Relaxed structures: R-3m RbSmO2(10-14) on I-42d CuGaSe2(101)

4 cells of RbSmO2(10-14) on 3 of CuGaSe2(101), with [1-210] along [11-1]; the film is strained by −0.7% and −5.0% in the plane and +1.8% along its normal. The learned potential PET-MAD placed the film on the substrate, for up to three pairs of terminations. DFT then relaxed up to 6 Å on each side of the interface, with the rest of the substrate held and the rest of the film rigid, and the same atoms of each slab alone.

The interface (30 Cu, 30 Ga, 56 O, 28 Rb, 60 Se and 28 Sm atoms), relaxed in r2SCAN+rVV10:
232
Lattice="-2.7971 6.1885 0 -13.9858 -6.1885 0 0 0 56" pbc="T T F"
Se -15.368 -0.883 6.676
Se -9.774 -0.883 6.676
Se -4.179 -0.883 6.676
Se -12.672 -3.274 7.687
Se -9.874 2.914 7.687
Se -4.28 2.914 7.687
Ga -14.379 0.838 7.864
Ga -8.784 0.838 7.864
Ga -3.19 0.838 7.864
Ga -11.201 -1.532 8.461
Ga -5.606 -1.532 8.461
Ga -2.809 4.657 8.461
Se -12.502 0.423 9.24
Se -6.907 0.423 9.24
Se -1.313 0.423 9.24
Cu -13.873 -3.852 9.681
Cu -11.076 2.336 9.681
Cu -5.482 2.336 9.681
Se -15.382 -2.083 10.377
Se -9.787 -2.083 10.377
Se -6.99 4.105 10.377
Cu -14.018 -0.21 10.993
Cu -8.424 -0.21 10.993
Cu -2.829 -0.21 10.993
Se -12.592 -4.522 11.612
Se -9.795 1.666 11.612
Se -4.201 1.666 11.612
Ga -11.189 -2.662 12.253
Ga -8.392 3.527 12.253
Ga -2.797 3.527 12.253
Se -12.609 -0.798 12.876
Se -7.015 -0.798 12.876
Se -4.217 5.39 12.876
Ga -13.986 -5.124 13.5
Ga -11.189 1.065 13.5
Ga -5.594 1.065 13.5
Se -9.79 -3.251 14.143
Se -6.993 2.938 14.143
Se -1.399 2.938 14.143
Cu -13.986 -1.397 14.748
Cu -8.392 -1.397 14.748
Cu -5.594 4.791 14.748
Se -15.363 0.466 15.371
Se -9.768 0.466 15.371
Se -4.174 0.466 15.371
Cu -11.189 -3.859 15.995
Cu -8.392 2.329 15.995
Cu -2.797 2.329 15.995
Se -12.587 -2.006 16.6
Se -6.993 -2.006 16.6
Se -4.196 4.183 16.6
Ga -11.189 -0.133 17.243
Ga -5.594 -0.133 17.243
Ga -2.797 6.055 17.243
Se -12.609 1.73 17.867
Se -7.014 1.73 17.867
Se -1.42 1.73 17.867
Ga -13.986 -2.595 18.49
Ga -8.392 -2.595 18.49
Ga -5.594 3.593 18.49
Se -15.384 -0.722 19.133
Se -9.79 -0.722 19.133
Se -4.196 -0.722 19.133
Cu -13.986 1.131 19.738
Cu -8.392 1.131 19.738
Cu -2.797 1.131 19.738
Se -12.566 -3.194 20.362
Se -9.768 2.994 20.362
Se -4.174 2.994 20.362
Cu -11.189 -1.331 20.985
Cu -5.594 -1.331 20.985
Cu -2.797 4.858 20.985
Se -12.587 0.523 21.59
Se -6.993 0.523 21.59
Se -1.399 0.523 21.59
Ga -13.986 -3.793 22.233
Ga -11.189 2.396 22.233
Ga -5.594 2.396 22.233
Se -15.406 -1.93 22.857
Se -9.812 -1.93 22.857
Se -7.014 4.259 22.857
Ga -13.986 -0.066 23.481
Ga -8.392 -0.066 23.481
Ga -2.797 -0.066 23.481
Se -12.587 -4.382 24.124
Se -9.79 1.806 24.124
Se -4.196 1.806 24.124
Cu -11.189 -2.529 24.728
Cu -8.392 3.66 24.728
Cu -2.797 3.66 24.728
Se -12.566 -0.665 25.352
Se -6.971 -0.665 25.352
Se -4.174 5.523 25.352
Cu -14.018 -4.965 25.976
Cu -11.152 1.156 25.979
Cu -5.565 1.173 25.989
Se -9.761 -3.173 26.516
Se -6.947 3.058 26.504
Se -1.449 3.053 26.617
Ga -8.418 -1.289 27.187
Ga -14.073 -1.241 27.17
Ga -5.543 4.883 27.262
Se -12.638 -5.576 27.847
Se -4.109 0.616 27.796
Se -9.783 0.601 27.855
Ga -11.09 -3.786 28.439
Ga -8.247 2.425 28.417
Ga -2.721 2.461 28.655
Se -12.557 -1.931 29
Se -6.919 -1.877 29.047
Cu -5.892 0.283 29.197
Se -4.263 4.307 29.246
Cu -0.446 0.251 29.325
Cu -11.514 0.257 29.41
Cu -8.434 -3.248 30.027
Se -7.074 1.892 30.348
Se -10.207 -4.488 30.573
Se -1.507 1.914 30.561
Cu -5.868 3.869 31.017
Cu -11.915 -1.581 31.138
Rb -14.696 -1.098 32.648
Rb -6.154 -0.987 32.576
O -6.01 4.508 32.782
O -11.676 -1.663 32.915
Rb -13.117 -4.206 33.036
Sm -2.576 0.508 33.332
O -4.653 1.373 33.362
Rb -7.52 2.056 33.442
Sm -9.585 -2.635 33.473
Sm -11.008 0.531 33.487
O -13.086 1.398 33.492
Sm -3.972 3.524 33.474
O -10.28 2.689 33.643
O -8.883 -0.426 33.695
O -1.854 2.7 33.706
O -3.242 5.744 33.654
O -9.532 -2.558 35.727
O -10.905 0.51 35.729
O -2.506 0.488 35.659
O -3.962 3.615 35.72
Rb -12.393 -1.948 35.873
Rb -6.743 4.286 35.934
Sm -8.738 -0.371 36.008
Rb -5.281 1.13 36.018
Sm -10.164 2.733 36.041
Sm -1.769 2.703 36.016
Sm -3.139 5.82 35.971
Rb -13.718 1.144 36.068
O -13.653 -4.378 36.28
O -15.05 -1.313 36.305
O -6.653 -1.303 36.306
O -8.065 1.823 36.285
O -8.664 -0.378 38.426
O -10.063 2.716 38.426
O -1.671 2.716 38.426
O -3.07 5.81 38.426
Sm -13.591 -4.335 38.664
Rb -10.092 -2.79 38.665
Sm -14.989 -1.241 38.664
Sm -6.598 -1.241 38.664
Rb -11.491 0.305 38.665
Rb -3.099 0.305 38.665
Sm -7.996 1.853 38.664
Rb -4.498 3.399 38.665
O -12.92 -2.104 38.901
O -14.318 0.99 38.901
O -5.927 0.99 38.901
O -7.325 4.084 38.901
O -13.453 -4.354 41.085
O -14.852 -1.26 41.085
O -6.46 -1.26 41.085
O -7.859 1.834 41.085
Sm -12.785 -2.123 41.323
Rb -9.287 -0.577 41.323
Sm -14.184 0.972 41.323
Sm -5.793 0.972 41.323
Rb -10.686 2.517 41.323
Rb -2.294 2.517 41.323
Sm -7.191 4.066 41.323
Rb -3.693 5.612 41.323
O -10.716 -2.986 41.56
O -12.115 0.109 41.56
O -3.723 0.109 41.56
O -5.122 3.203 41.56
O -12.648 -2.141 43.744
O -14.047 0.953 43.744
O -5.655 0.953 43.744
O -7.054 4.047 43.744
Rb -14.076 -4.553 43.982
Sm -10.582 -3.004 43.982
Rb -15.475 -1.458 43.982
Rb -7.084 -1.458 43.982
Sm -11.98 0.09 43.982
Sm -3.589 0.09 43.982
Rb -8.482 1.636 43.982
Sm -4.987 3.184 43.982
O -9.911 -0.773 44.219
O -11.309 2.321 44.219
O -2.918 2.321 44.219
O -4.317 5.416 44.219
O -10.518 -2.947 46.273
O -11.917 0.147 46.273
O -3.525 0.147 46.273
O -4.924 3.241 46.273
Rb -13.274 -2.304 46.56
Sm -9.876 -0.794 46.566
Rb -14.673 0.79 46.56
Rb -6.281 0.79 46.56
Sm -11.274 2.3 46.566
Sm -2.883 2.3 46.566
Rb -7.68 3.884 46.56
Sm -4.281 5.394 46.566
O -7.766 -1.708 46.781
O -9.164 1.386 46.781
O -0.773 1.386 46.781
O -2.171 4.48 46.781
O -9.74 -0.731 48.852
O -11.139 2.364 48.852
O -2.747 2.364 48.852
O -4.146 5.458 48.852
Sm -14.592 -4.73 48.962
Sm -15.991 -1.635 48.962
Sm -7.6 -1.635 48.962
Sm -8.998 1.459 48.962
O -14.011 -2.601 49.227
O -15.41 0.494 49.227
O -7.019 0.494 49.227
O -8.417 3.588 49.227
Rb -11.147 -3.198 49.517
Rb -12.545 -0.103 49.517
Rb -4.154 -0.103 49.517
Rb -5.552 2.991 49.517

The strained slab of R-3m RbSmO2(10-14) alone (56 O, 28 Rb and 28 Sm atoms), relaxed in r2SCAN+rVV10:
112
Lattice="-2.7971 6.1885 0 -13.9858 -6.1885 0 0 0 30.24" pbc="T T F"
Rb -13.252 -4.218 6.841
Rb -14.65 -1.123 6.844
Rb -6.259 -1.123 6.838
Rb -7.657 1.971 6.848
O -11.847 -1.752 7.074
O -13.245 1.342 7.074
O -4.853 1.342 7.074
O -6.252 4.436 7.075
Sm -9.803 -2.693 7.323
Sm -11.201 0.401 7.322
Sm -2.81 0.401 7.322
Sm -4.208 3.496 7.322
O -9.013 -0.478 7.446
O -10.412 2.616 7.446
O -2.02 2.616 7.446
O -3.419 5.71 7.446
O -9.646 -2.624 9.564
O -11.044 0.47 9.564
O -2.652 0.47 9.564
O -4.051 3.565 9.564
Rb -12.447 -1.992 9.832
Sm -8.864 -0.412 9.796
Rb -13.846 1.103 9.832
Rb -5.455 1.102 9.831
Sm -10.262 2.682 9.796
Sm -1.871 2.682 9.796
Rb -6.853 4.197 9.833
Sm -3.269 5.777 9.796
O -13.77 -4.43 10.073
O -15.169 -1.335 10.073
O -6.777 -1.335 10.073
O -8.176 1.759 10.072
O -8.788 -0.422 12.225
O -10.187 2.672 12.225
O -1.795 2.672 12.225
O -3.194 5.766 12.225
Sm -13.715 -4.379 12.463
Rb -10.217 -2.833 12.463
Sm -15.113 -1.285 12.463
Sm -6.722 -1.285 12.463
Rb -11.615 0.261 12.463
Rb -3.224 0.261 12.463
Sm -8.12 1.809 12.463
Rb -4.622 3.355 12.463
O -13.044 -2.148 12.699
O -14.442 0.946 12.699
O -6.051 0.946 12.699
O -7.449 4.04 12.699
O -13.577 -4.398 14.883
O -14.976 -1.304 14.883
O -6.585 -1.304 14.883
O -7.983 1.79 14.883
Sm -12.909 -2.167 15.122
Rb -9.411 -0.621 15.122
Sm -14.308 0.928 15.122
Sm -5.917 0.928 15.122
Rb -10.81 2.473 15.122
Rb -2.418 2.474 15.122
Sm -7.315 4.022 15.122
Rb -3.817 5.568 15.122
O -10.84 -3.029 15.358
O -12.239 0.065 15.358
O -3.847 0.065 15.358
O -5.246 3.159 15.358
O -12.772 -2.185 17.542
O -14.171 0.909 17.542
O -5.779 0.909 17.542
O -7.178 4.003 17.542
Rb -14.2 -4.596 17.781
Sm -10.706 -3.048 17.781
Rb -15.599 -1.502 17.781
Rb -7.208 -1.502 17.781
Sm -12.104 0.046 17.781
Sm -3.713 0.046 17.781
Rb -8.606 1.592 17.781
Sm -5.111 3.141 17.781
O -10.035 -0.817 18.017
O -11.434 2.278 18.017
O -3.042 2.278 18.017
O -4.441 5.372 18.017
O -10.642 -2.991 20.071
O -12.041 0.103 20.071
O -3.649 0.103 20.071
O -5.048 3.197 20.071
Rb -13.398 -2.348 20.359
Sm -10 -0.838 20.365
Rb -14.797 0.746 20.359
Rb -6.405 0.746 20.359
Sm -11.398 2.256 20.365
Sm -3.007 2.256 20.365
Rb -7.804 3.84 20.359
Sm -4.405 5.351 20.365
O -7.89 -1.752 20.58
O -9.288 1.342 20.58
O -0.897 1.342 20.58
O -2.295 4.436 20.58
O -9.864 -0.774 22.651
O -11.263 2.32 22.651
O -2.872 2.32 22.651
O -4.27 5.414 22.651
Sm -7.724 -1.679 22.761
Sm -9.122 1.415 22.761
Sm -0.731 1.415 22.761
Sm -2.129 4.509 22.761
O -14.136 -2.644 23.026
O -15.534 0.45 23.026
O -7.143 0.45 23.026
O -8.541 3.544 23.026
Rb -11.271 -3.241 23.316
Rb -12.669 -0.147 23.316
Rb -4.278 -0.147 23.316
Rb -5.676 2.947 23.316

The interface (30 Cu, 30 Ga, 56 O, 28 Rb, 60 Se and 28 Sm atoms), relaxed in r2SCAN+rVV10:
232
Lattice="-2.7971 6.1885 0 -13.9858 -6.1885 0 0 0 56" pbc="T T F"
Se -12.968 1.667 6.54
Se -7.374 1.667 6.54
Se -1.78 1.667 6.54
Cu -14.066 -5.806 7.23
Cu -11.269 0.382 7.23
Cu -5.675 0.382 7.23
Cu -14.308 -3.24 7.825
Cu -8.714 -3.24 7.825
Cu -5.917 2.949 7.825
Se -15.28 -0.962 8.123
Se -9.686 -0.962 8.123
Se -4.092 -0.962 8.123
Ga -13.901 1.01 8.631
Ga -8.307 1.01 8.631
Ga -2.712 1.01 8.631
Se -12.566 -3.348 9.376
Se -9.768 2.841 9.376
Se -4.174 2.84 9.376
Ga -11.184 -1.436 9.973
Ga -5.59 -1.436 9.973
Ga -2.793 4.752 9.973
Se -12.591 0.419 10.611
Se -6.996 0.419 10.611
Se -1.402 0.419 10.611
Cu -13.991 -3.923 11.215
Cu -11.194 2.265 11.215
Cu -5.6 2.265 11.215
Se -15.363 -2.063 11.838
Se -9.768 -2.063 11.838
Se -6.971 4.126 11.838
Cu -13.986 -0.2 12.462
Cu -8.392 -0.199 12.462
Cu -2.797 -0.199 12.462
Se -12.587 -4.535 13.067
Se -9.79 1.654 13.067
Se -4.196 1.654 13.067
Ga -11.189 -2.662 13.71
Ga -8.392 3.527 13.71
Ga -2.797 3.527 13.71
Se -12.609 -0.798 14.333
Se -7.015 -0.798 14.333
Se -4.217 5.39 14.333
Ga -13.986 -5.124 14.957
Ga -11.189 1.065 14.957
Ga -5.594 1.065 14.957
Se -9.79 -3.251 15.6
Se -6.993 2.938 15.6
Se -1.399 2.938 15.6
Cu -13.986 -1.397 16.205
Cu -8.392 -1.397 16.205
Cu -5.594 4.791 16.205
Se -15.363 0.466 16.829
Se -9.768 0.466 16.829
Se -4.174 0.466 16.829
Cu -11.189 -3.859 17.452
Cu -8.392 2.329 17.452
Cu -2.797 2.329 17.452
Se -12.587 -2.006 18.057
Se -6.993 -2.006 18.057
Se -4.196 4.183 18.057
Ga -11.189 -0.133 18.7
Ga -5.594 -0.133 18.7
Ga -2.797 6.055 18.7
Se -12.609 1.73 19.324
Se -7.014 1.73 19.324
Se -1.42 1.73 19.324
Ga -13.986 -2.595 19.947
Ga -8.392 -2.595 19.947
Ga -5.594 3.593 19.947
Se -15.384 -0.722 20.59
Se -9.79 -0.722 20.59
Se -4.196 -0.722 20.59
Cu -13.986 1.131 21.195
Cu -8.392 1.131 21.195
Cu -2.797 1.131 21.195
Se -12.566 -3.194 21.819
Se -9.768 2.994 21.819
Se -4.174 2.994 21.819
Cu -11.189 -1.331 22.443
Cu -5.594 -1.331 22.443
Cu -2.797 4.858 22.443
Se -12.587 0.523 23.047
Se -6.993 0.523 23.047
Se -1.399 0.523 23.047
Ga -13.986 -3.793 23.69
Ga -11.189 2.396 23.69
Ga -5.594 2.396 23.69
Se -15.406 -1.93 24.314
Se -9.812 -1.93 24.314
Se -7.014 4.259 24.314
Ga -13.986 -0.066 24.938
Ga -8.392 -0.066 24.938
Ga -2.797 -0.066 24.938
Se -12.586 -4.389 25.589
Se -9.807 1.784 25.596
Se -4.194 1.791 25.581
Cu -11.173 -2.538 26.229
Cu -8.417 3.655 26.178
Cu -2.821 3.667 26.195
Se -12.573 -0.666 26.82
Se -6.981 -0.658 26.796
Se -4.196 5.539 26.813
Cu -13.9 -5.06 27.501
Cu -11.083 1.105 27.544
Cu -5.473 1.101 27.512
Se -6.876 3.017 27.891
Se -15.324 -3.156 27.956
Se -9.713 -3.189 28.02
Ga -8.361 -1.251 28.718
Ga -14.009 -1.188 28.715
Ga -2.832 -1.197 28.704
Ga -11.667 -3.554 29.34
Ga -8.713 2.562 29.28
Ga -3.237 2.604 29.282
Se -15.504 0.518 29.477
Se -9.834 0.506 29.514
Se -4.301 0.526 29.524
Se -6.763 -1.786 30.393
Se -4.288 4.269 30.525
Se -12.799 -1.963 30.604
Rb -15.053 -3.799 32.926
Rb -16.427 -0.668 33.137
Rb -8.108 -0.664 33.21
O -6.644 1.773 33.25
Rb -9.482 2.391 33.173
O -12.227 -4.397 33.255
O -13.664 -1.315 33.328
O -5.237 -1.337 33.278
Sm -12.986 0.846 33.542
Sm -4.599 0.823 33.495
Sm -5.979 3.921 33.478
Sm -11.592 -2.256 33.581
O -9.429 -3.137 33.712
O -10.828 -0.048 33.721
O -2.41 -0.042 33.658
O -3.789 3.03 33.674
O -4.468 0.887 35.748
O -5.853 3.985 35.743
O -11.462 -2.203 35.818
O -12.868 0.899 35.782
Rb -12.878 -4.665 36.033
Sm -9.283 -3.083 36.047
Rb -5.848 -1.566 36.033
Sm -10.69 0.012 36.05
Sm -2.288 0.006 36.002
Rb -7.25 1.537 36.031
Sm -3.682 3.098 36.004
Rb -14.271 -1.575 36.053
O -8.591 -0.907 36.302
O -9.988 2.184 36.306
O -1.594 2.177 36.309
O -2.995 5.275 36.297
O -9.197 -3.093 38.445
O -10.596 0.001 38.445
O -2.204 0.001 38.445
O -3.603 3.096 38.445
Rb -12.024 -2.41 38.684
Sm -8.529 -0.861 38.683
Rb -13.423 0.685 38.684
Rb -5.031 0.685 38.684
Sm -9.928 2.233 38.683
Sm -1.536 2.233 38.683
Rb -6.43 3.779 38.684
Sm -2.935 5.327 38.683
O -13.453 -4.818 38.92
O -14.851 -1.724 38.92
O -6.46 -1.724 38.92
O -7.859 1.37 38.92
O -8.392 -0.88 41.104
O -9.791 2.214 41.104
O -1.399 2.214 41.104
O -2.798 5.308 41.104
Sm -13.318 -4.837 41.342
Rb -9.82 -3.291 41.343
Sm -14.717 -1.743 41.342
Sm -6.325 -1.743 41.342
Rb -11.219 -0.197 41.343
Rb -2.827 -0.197 41.343
Sm -7.724 1.352 41.342
Rb -4.226 2.897 41.343
O -12.648 -2.605 41.579
O -14.046 0.489 41.579
O -5.655 0.489 41.579
O -7.053 3.583 41.579
O -13.181 -4.856 43.763
O -14.58 -1.761 43.763
O -6.188 -1.761 43.763
O -7.587 1.333 43.763
Sm -12.513 -2.624 44.001
Rb -9.015 -1.078 44.002
Sm -13.912 0.47 44.001
Sm -5.52 0.47 44.001
Rb -10.414 2.016 44.002
Rb -2.022 2.016 44.002
Sm -6.919 3.564 44.001
Rb -3.421 5.11 44.002
O -10.444 -3.487 44.238
O -11.843 -0.393 44.238
O -3.451 -0.393 44.238
O -4.85 2.702 44.238
O -12.45 -2.567 46.292
O -13.848 0.527 46.292
O -5.457 0.527 46.292
O -6.855 3.622 46.292
Rb -13.807 -5.019 46.579
Sm -10.409 -3.508 46.585
Rb -15.206 -1.924 46.579
Rb -6.814 -1.924 46.579
Sm -11.807 -0.414 46.585
Sm -3.416 -0.414 46.585
Rb -8.213 1.17 46.579
Sm -4.814 2.68 46.585
O -9.697 -1.328 46.801
O -11.096 1.766 46.801
O -2.704 1.766 46.801
O -4.103 4.86 46.801
O -10.274 -3.445 48.872
O -11.672 -0.351 48.872
O -3.281 -0.351 48.872
O -4.679 2.744 48.872
Sm -9.531 -1.256 48.981
Sm -10.93 1.839 48.981
Sm -2.538 1.839 48.981
Sm -3.937 4.933 48.981
O -7.552 -2.221 49.246
O -8.95 0.874 49.246
O -0.559 0.874 49.246
O -1.957 3.968 49.246
Rb -13.078 -2.817 49.537
Rb -14.477 0.277 49.537
Rb -6.085 0.277 49.537
Rb -7.484 3.371 49.537
